Relaxed crystal structures

TeSe4 (Cc), relaxed in rev-vdW-DF2:
{"group": "Cc", "cell": {"a": 14.711, "b": 4.595, "c": 10.312, "beta": 117.51}, "sites": [["Te", "4a", 0, 0.2255, 0], ["Se", "4a", 0.0797, 0.4419, 0.7592], ["Se", "4a", 0.1568, 0.1565, 0.6489], ["Se", "4a", 0.3534, 0.498, 0.546], ["Se", "4a", 0.3933, 0.3125, 0.7805]]}

GeTe (R3m), relaxed in rev-vdW-DF2:
{"group": "R3m", "cell": {"a": 4.211, "c": 10.772}, "sites": [["Ge", "3a", 0, 0, 0], ["Te", "3a", 0, 0, 0.4714]]}

BiSe2 (C2/m), relaxed in rev-vdW-DF2:
{"group": "C2/m", "cell": {"a": 16.851, "b": 4.169, "c": 12.021, "beta": 127.9}, "sites": [["Bi", "4i", 0.1074, 0, 0.3875], ["Bi", "4i", 0.2012, 0, 0.0993], ["Se", "4i", 0.1522, 0, 0.833], ["Se", "4i", 0.2888, 0, 0.6578], ["Se", "4i", 0.4144, 0, 0.4576], ["Se", "4i", 0.4631, 0, 0.0601]]}

HfS3 (P21/m), relaxed in rev-vdW-DF2:
{"group": "P2_1/m", "cell": {"a": 5.093, "b": 3.59, "c": 8.976, "beta": 97.23}, "sites": [["Hf", "2e", 0.2157, 0.25, 0.3447], ["S", "2e", 0.0317, 0.25, 0.8283], ["S", "2e", 0.6192, 0.25, 0.8314], ["S", "2e", 0.7378, 0.25, 0.4459]]}

Ga2Se5 (C2/m), relaxed in rev-vdW-DF2:
{"group": "C2/m", "cell": {"a": 12.398, "b": 3.816, "c": 9.065, "beta": 125.46}, "sites": [["Ga", "4i", 0.3806, 0, 0.6023], ["Se", "2a", 0, 0, 0], ["Se", "4i", 0.1801, 0, 0.608], ["Se", "4i", 0.4099, 0, 0.1117]]}
